Relaxed structures: Fm-3m BaF2(110) on I-42d AgAlSe2(101)

4 cells of BaF2(110) on 3 of AgAlSe2(101), with [1-11] along [1-3-1]; the film is strained by +3.0% and +0.8% in the plane and −1.5% along its normal. The learned potential PET-MAD placed the film on the substrate, for up to three pairs of terminations. DFT then relaxed up to 6 Å on each side of the interface, with the rest of the substrate held and the rest of the film rigid, and the same atoms of each slab alone.

The interface (24 Ag, 24 Al, 36 Ba, 72 F and 48 Se atoms), relaxed in r2SCAN+rVV10:
204
Lattice="8.9642 6.2045 0 -8.9642 6.2045 0 0 0 53.76" pbc="T T F"
Se -2.108 2.917 7.352
Se 3.868 2.917 7.352
Se 0.88 9.122 7.352
Ag -0.241 1.438 7.948
Ag -3.229 7.642 7.948
Ag 2.747 7.642 7.948
Ag -0.334 4.197 8.725
Ag 5.642 4.197 8.725
Ag 2.654 10.402 8.725
Se -7.333 6.631 9.212
Se -1.357 6.631 9.212
Se 4.619 6.631 9.212
Al -2.907 2.38 9.496
Al 3.069 2.38 9.496
Al 0.081 8.584 9.496
Se -4.24 4.245 10.275
Se 1.736 4.245 10.275
Se -1.252 10.45 10.275
Al -2.987 6.187 10.919
Al 2.989 6.187 10.919
Al 0.001 12.392 10.919
Se -1.502 1.778 11.374
Se -4.49 7.982 11.374
Se 1.486 7.982 11.374
Ag 0 3.775 12.22
Ag -2.988 9.979 12.22
Ag 2.988 9.979 12.22
Se -7.688 5.686 12.875
Se -1.712 5.686 12.875
Se 4.264 5.686 12.875
Ag -5.976 7.597 13.529
Ag 0 7.597 13.529
Ag 5.976 7.597 13.529
Se -4.482 3.408 14.375
Se 1.494 3.408 14.375
Se -1.494 9.613 14.375
Al -2.988 5.214 14.839
Al 2.988 5.214 14.839
Al 0 11.418 14.839
Se -1.276 0.92 15.493
Se -4.264 7.125 15.493
Se 1.712 7.125 15.493
Al 0 2.831 16.148
Al -2.988 9.036 16.148
Al 2.988 9.036 16.148
Se -1.494 4.637 16.612
Se 4.482 4.637 16.612
Se 1.494 10.842 16.612
Ag -5.976 6.653 17.457
Ag 0 6.653 17.457
Ag 5.976 6.653 17.457
Se 1.276 2.359 18.112
Se -1.712 8.564 18.112
Se 4.264 8.564 18.112
Ag -2.988 4.27 18.767
Ag 2.988 4.27 18.767
Ag 0 10.475 18.767
Se -4.482 6.286 19.612
Se 1.494 6.286 19.612
Se 7.47 6.286 19.612
Al 0 1.887 20.076
Al -2.988 8.092 20.076
Al 2.988 8.092 20.076
Se -1.276 3.798 20.731
Se 4.7 3.798 20.731
Se 1.712 10.003 20.731
Al -5.976 5.709 21.386
Al 0 5.709 21.386
Al 5.976 5.709 21.386
Se 1.494 1.311 21.849
Se -1.494 7.515 21.849
Se 4.482 7.515 21.849
Ag -3.074 3.393 22.633
Ag 2.95 3.353 22.666
Ag 0.056 9.477 22.834
Se 7.283 5.24 23.334
Se 1.23 5.232 23.363
Se -4.683 5.313 23.365
Ag 3.124 6.907 23.996
Ag 0.128 0.866 24.093
Ag -2.902 7.182 24.095
Se -1.493 2.892 24.683
Se 1.706 9.038 24.829
Se -4.469 9.208 24.781
Al -0.052 4.69 25.309
Al 5.987 4.818 25.313
Al -5.873 4.777 25.379
Al -0.417 8.747 25.735
Se -7.192 6.628 26.085
Se -1.308 6.61 26.144
Se 4.687 6.645 26.056
Al -2.934 2.4 26.486
Al 2.928 2.503 26.505
Se -1.426 10.396 27.004
Se -4.443 4.101 27.126
Se 1.282 4.062 27.129
F -2.118 1.962 27.938
F -5.189 8.5 27.975
Ba 0.321 0.457 29.158
Ba -3.774 6.632 29.265
F -1.682 5.149 29.409
Ba 0.452 6.678 29.38
Ba 4.674 6.712 29.398
F 2.565 8.195 29.414
F -1.707 8.091 29.53
F 2.65 5.314 29.643
F -6.289 6.01 29.78
F 7.05 5.916 29.919
F 0.413 2.073 31.168
F -4.126 8.277 31.326
Ba 2.678 9.939 31.299
F 0.415 11.343 31.32
Ba -1.782 3.655 31.437
F -3.959 5.133 31.419
F 4.981 8.347 31.355
Ba -1.832 9.87 31.36
Ba 2.662 3.6 31.452
F 0.428 5.116 31.51
F 4.834 5.091 31.497
F 0.453 8.348 31.455
Ba 0.424 0.503 33.495
F -1.774 2.053 33.541
F -6.301 5.228 33.531
F -1.808 5.218 33.535
F 2.67 5.207 33.54
Ba -4.058 6.745 33.522
Ba 0.446 6.785 33.545
Ba 4.919 6.753 33.537
F -1.839 8.283 33.525
F 2.712 8.307 33.5
F 2.635 2.037 33.56
F 7.163 5.228 33.554
F 0.432 2.12 35.677
Ba -1.809 3.647 35.677
Ba 2.673 3.647 35.677
F -4.05 5.175 35.677
F 0.432 5.175 35.677
F 4.914 5.175 35.677
F -4.05 8.324 35.677
F 0.432 8.324 35.677
F 4.914 8.324 35.677
Ba -1.809 9.852 35.677
Ba 2.673 9.852 35.677
F 0.432 11.379 35.677
Ba 0.432 0.545 37.821
F -1.809 2.072 37.821
F 2.673 2.072 37.821
F -6.291 5.222 37.821
F -1.809 5.222 37.821
F 2.673 5.222 37.821
F 7.155 5.222 37.821
Ba -4.05 6.749 37.821
Ba 0.432 6.749 37.821
Ba 4.914 6.749 37.821
F -1.809 8.277 37.821
F 2.673 8.277 37.821
F 0.432 2.12 39.966
Ba -1.809 3.647 39.966
Ba 2.673 3.647 39.966
F -4.05 5.175 39.966
F 0.432 5.175 39.966
F 4.914 5.175 39.966
F -4.05 8.324 39.966
F 0.432 8.324 39.966
F 4.914 8.324 39.966
Ba -1.809 9.852 39.966
Ba 2.673 9.852 39.966
F 0.432 11.379 39.966
Ba 0.43 0.546 42.098
F -1.81 2.076 42.131
F 2.672 2.076 42.131
F -6.29 5.218 42.131
F -1.808 5.218 42.131
F 2.674 5.218 42.131
F 7.156 5.218 42.131
Ba -4.052 6.75 42.098
Ba 0.43 6.75 42.098
Ba 4.912 6.75 42.098
F -1.81 8.281 42.131
F 2.672 8.281 42.131
F 0.433 2.11 44.264
Ba -1.811 3.649 44.348
Ba 2.671 3.649 44.348
F -4.051 5.187 44.267
F 0.431 5.187 44.267
F 4.913 5.187 44.267
F -4.05 8.314 44.264
F 0.433 8.314 44.264
F 4.915 8.314 44.264
Ba -1.811 9.853 44.348
Ba 2.671 9.853 44.348
F 0.431 11.391 44.267
Ba 0.43 0.545 46.28
F -1.809 1.95 46.348
F 2.673 1.95 46.348
Ba -4.052 6.75 46.28
Ba 0.43 6.75 46.28
Ba 4.912 6.75 46.28
F -1.809 8.155 46.348
F 2.673 8.155 46.348
F -6.289 5.342 46.359
F -1.807 5.342 46.359
F 2.675 5.342 46.359
F 7.157 5.342 46.359

The strained slab of Fm-3m BaF2(110) alone (36 Ba and 72 F atoms), relaxed in r2SCAN+rVV10:
108
Lattice="8.9642 6.2045 0 -8.9642 6.2045 0 0 0 30.24" pbc="T T F"
F -1.809 1.953 6.592
F 2.673 1.954 6.592
F -6.289 5.344 6.58
F -1.807 5.343 6.581
F 2.676 5.346 6.582
F 7.156 5.349 6.582
F -1.81 8.159 6.593
F 2.672 8.162 6.59
Ba 0.43 0.548 6.661
Ba -4.052 6.752 6.661
Ba 0.429 6.754 6.662
Ba 4.91 6.756 6.661
Ba -1.81 3.652 8.591
Ba 2.671 3.651 8.591
Ba -1.811 9.858 8.591
Ba 2.671 9.858 8.592
F 0.433 2.115 8.678
F -4.052 5.188 8.677
F 0.432 5.188 8.677
F 4.912 5.19 8.676
F -4.05 8.319 8.677
F 0.432 8.321 8.679
F 4.915 8.32 8.678
F 0.43 11.394 8.677
Ba 0.432 0.55 10.847
F -1.81 2.081 10.815
F 2.672 2.081 10.815
F -6.29 5.223 10.815
F -1.809 5.223 10.815
F 2.674 5.223 10.815
F 7.156 5.223 10.814
Ba -4.049 6.754 10.847
Ba 0.433 6.754 10.846
Ba 4.913 6.754 10.847
F -1.811 8.286 10.815
F 2.672 8.285 10.816
F 0.433 2.124 12.978
Ba -1.808 3.651 12.978
Ba 2.674 3.651 12.978
F -4.05 5.178 12.978
F 0.432 5.178 12.978
F 4.915 5.178 12.978
F -4.05 8.328 12.978
F 0.433 8.328 12.978
F 4.915 8.328 12.978
Ba -1.808 9.856 12.978
Ba 2.674 9.856 12.978
F 0.432 11.383 12.978
Ba 0.433 0.549 15.122
F -1.809 2.076 15.122
F 2.674 2.076 15.122
F -6.29 5.226 15.122
F -1.808 5.226 15.122
F 2.674 5.226 15.122
F 7.156 5.226 15.122
Ba -4.049 6.753 15.122
Ba 0.433 6.753 15.122
Ba 4.915 6.753 15.122
F -1.809 8.281 15.122
F 2.674 8.281 15.122
F 0.433 2.124 17.267
Ba -1.808 3.651 17.267
Ba 2.674 3.651 17.267
F -4.05 5.178 17.267
F 0.432 5.178 17.267
F 4.915 5.178 17.267
F -4.05 8.328 17.267
F 0.433 8.328 17.267
F 4.915 8.328 17.267
Ba -1.808 9.856 17.267
Ba 2.674 9.856 17.267
F 0.432 11.383 17.267
Ba 0.431 0.55 19.399
F -1.81 2.08 19.432
F 2.673 2.08 19.432
F -6.29 5.222 19.432
F -1.808 5.222 19.432
F 2.674 5.222 19.432
F 7.157 5.222 19.432
Ba -4.051 6.754 19.399
Ba 0.431 6.754 19.399
Ba 4.913 6.754 19.399
F -1.81 8.285 19.432
F 2.673 8.285 19.432
F 0.433 2.114 21.566
Ba -1.811 3.653 21.649
Ba 2.671 3.653 21.649
F -4.051 5.191 21.568
F 0.431 5.191 21.568
F 4.913 5.191 21.568
F -4.049 8.318 21.566
F 0.433 8.318 21.566
F 4.915 8.318 21.566
Ba -1.811 9.857 21.649
Ba 2.671 9.857 21.649
F 0.431 11.395 21.568
Ba 0.43 0.549 23.581
F -1.808 1.954 23.649
F 2.674 1.954 23.649
Ba -4.052 6.754 23.581
Ba 0.43 6.754 23.581
Ba 4.912 6.754 23.581
F -1.808 8.159 23.649
F 2.674 8.159 23.649
F -6.289 5.346 23.66
F -1.807 5.346 23.66
F 2.675 5.346 23.66
F 7.158 5.346 23.66

The interface (24 Ag, 24 Al, 36 Ba, 72 F and 48 Se atoms), relaxed in r2SCAN+rVV10:
204
Lattice="8.9642 6.2045 0 -8.9642 6.2045 0 0 0 51.84" pbc="T T F"
Se -7.383 6.733 6.572
Se -1.407 6.733 6.572
Se 4.569 6.733 6.572
Se -4.319 4.367 7.396
Se 1.657 4.367 7.396
Se -1.331 10.572 7.396
Al 2.615 2.254 7.681
Al -0.373 8.458 7.681
Al 5.603 8.458 7.681
Al -2.96 6.144 8.233
Al 3.016 6.144 8.233
Al 0.028 12.348 8.233
Se -1.349 1.885 8.82
Se -4.338 8.09 8.82
Se 1.639 8.09 8.82
Ag 0.173 3.979 9.525
Ag -2.815 10.183 9.525
Ag 3.161 10.183 9.525
Se -7.697 5.691 10.252
Se -1.721 5.691 10.252
Se 4.255 5.691 10.252
Ag -5.964 7.609 10.839
Ag 0.012 7.609 10.839
Ag 5.988 7.609 10.839
Se -4.482 3.408 11.742
Se 1.494 3.408 11.742
Se -1.494 9.613 11.742
Al -2.988 5.214 12.206
Al 2.988 5.214 12.206
Al 0 11.418 12.206
Se -1.276 0.92 12.861
Se -4.264 7.125 12.861
Se 1.712 7.125 12.861
Al 0 2.831 13.515
Al -2.988 9.036 13.515
Al 2.988 9.036 13.515
Se -1.494 4.637 13.979
Se 4.482 4.637 13.979
Se 1.494 10.842 13.979
Ag -5.976 6.653 14.825
Ag 0 6.653 14.825
Ag 5.976 6.653 14.825
Se 1.276 2.359 15.479
Se -1.712 8.564 15.479
Se 4.264 8.564 15.479
Ag -2.988 4.27 16.134
Ag 2.988 4.27 16.134
Ag 0 10.475 16.134
Se -4.482 6.286 16.98
Se 1.494 6.286 16.98
Se 7.47 6.286 16.98
Al 0 1.887 17.443
Al -2.988 8.092 17.443
Al 2.988 8.092 17.443
Se -1.276 3.798 18.098
Se 4.7 3.798 18.098
Se 1.712 10.003 18.098
Al -5.976 5.709 18.753
Al 0 5.709 18.753
Al 5.976 5.709 18.753
Se 1.494 1.311 19.216
Se -1.494 7.515 19.216
Se 4.482 7.515 19.216
Ag -2.988 3.326 20.062
Ag 2.988 3.326 20.062
Ag 0 9.531 20.062
Se -4.7 5.237 20.717
Se 1.276 5.237 20.717
Se 7.252 5.237 20.717
Ag -0.095 0.999 21.313
Ag 3.039 7.091 21.438
Ag -2.882 7.064 21.483
Se -1.491 3.046 22.178
Se -4.457 9.117 22.199
Se 1.493 9.127 22.177
Al -5.975 4.707 22.664
Al 6.03 4.681 22.699
Al -0.001 4.815 22.7
Se -7.288 6.653 23.169
Se 4.881 6.688 23.282
Se -1.176 6.741 23.509
Al 2.918 2.372 23.93
Al -2.901 2.489 24.02
Al 0.279 8.585 24.173
Se 1.5 4.234 24.45
Se -4.52 4.213 24.481
Se -1.415 10.359 24.531
Ag 2.712 6.605 24.643
Ag -0.426 0.427 24.678
Ag -3.48 6.644 24.706
Ag -3.271 9.318 25.888
Se -1.896 2.056 26.076
Se -5.352 7.926 26.067
Se 1.447 8.253 26.153
Ag 0.804 2.317 26.3
Ag 4.166 8.279 26.425
F 0.587 0.637 28.038
F -4.083 3.652 28.086
F 5.137 3.872 28.099
F 4.848 6.736 28.146
F 0.56 3.686 28.159
Ba -6.224 5.221 28.151
Ba -1.744 5.151 28.188
Ba 2.704 5.231 28.197
Ba 7.265 5.385 28.203
F -3.906 6.49 28.366
F 0.44 10.24 28.419
F 0.448 6.395 28.553
F -1.744 3.658 30.243
F 2.769 3.673 30.23
F -6.245 6.801 30.23
Ba -3.959 8.334 30.195
Ba 0.477 8.356 30.219
Ba 0.533 2.133 30.265
F -1.766 6.816 30.278
F 2.775 6.811 30.261
F 7.236 6.858 30.265
Ba 4.96 8.351 30.261
F -1.785 9.923 30.25
F 2.768 9.878 30.252
F 0.501 0.561 32.405
F -3.976 3.728 32.402
F 0.508 3.721 32.391
F 4.976 3.715 32.393
Ba -6.22 5.246 32.406
Ba 7.22 5.233 32.42
Ba -1.737 5.263 32.408
Ba 2.743 5.25 32.414
F -3.99 6.783 32.389
F 0.506 6.777 32.408
F 4.988 6.768 32.404
F 0.498 9.928 32.403
Ba 0.501 2.146 34.549
F -1.74 3.673 34.549
F 2.742 3.673 34.549
F -6.222 6.823 34.549
F -1.74 6.823 34.549
F 2.742 6.823 34.549
F 7.224 6.823 34.549
Ba -3.981 8.351 34.549
Ba 0.501 8.351 34.549
Ba 4.983 8.351 34.549
F -1.74 9.878 34.549
F 2.742 9.878 34.549
F 0.501 0.571 36.693
F -3.981 3.721 36.693
F 0.501 3.721 36.693
F 4.983 3.721 36.693
Ba -6.222 5.248 36.693
Ba -1.74 5.248 36.693
Ba 2.742 5.248 36.693
Ba 7.224 5.248 36.693
F -3.981 6.776 36.693
F 0.501 6.776 36.693
F 4.983 6.776 36.693
F 0.501 9.925 36.693
Ba 0.501 2.146 38.838
F -1.74 3.673 38.838
F 2.742 3.673 38.838
F -6.222 6.823 38.838
F -1.74 6.823 38.838
F 2.742 6.823 38.838
F 7.224 6.823 38.838
Ba -3.981 8.351 38.838
Ba 0.501 8.351 38.838
Ba 4.983 8.351 38.838
F -1.74 9.878 38.838
F 2.742 9.878 38.838
F 0.5 0.575 41.003
F -3.98 3.717 41.003
F 0.502 3.717 41.003
F 4.984 3.717 41.003
Ba -6.224 5.249 40.97
Ba -1.742 5.249 40.97
Ba 2.74 5.249 40.97
Ba 7.222 5.249 40.97
F -3.982 6.78 41.003
F 0.5 6.78 41.003
F 4.982 6.78 41.003
F 0.502 9.921 41.003
F -1.741 3.686 43.139
F 2.741 3.686 43.139
F -6.221 6.813 43.137
F -1.739 6.813 43.137
F 2.743 6.813 43.137
F 7.225 6.813 43.137
F -1.741 9.89 43.139
F 2.741 9.89 43.139
Ba 0.499 2.148 43.221
Ba -3.983 8.352 43.221
Ba 0.499 8.352 43.221
Ba 4.981 8.352 43.221
F 0.501 0.449 45.22
F -3.979 3.841 45.231
F 0.503 3.841 45.231
F 4.985 3.841 45.231
Ba -6.224 5.249 45.152
Ba -1.742 5.249 45.152
Ba 2.74 5.249 45.152
Ba 7.222 5.249 45.152
F -3.981 6.654 45.22
F 0.501 6.654 45.22
F 4.983 6.654 45.22
F 0.503 10.046 45.231
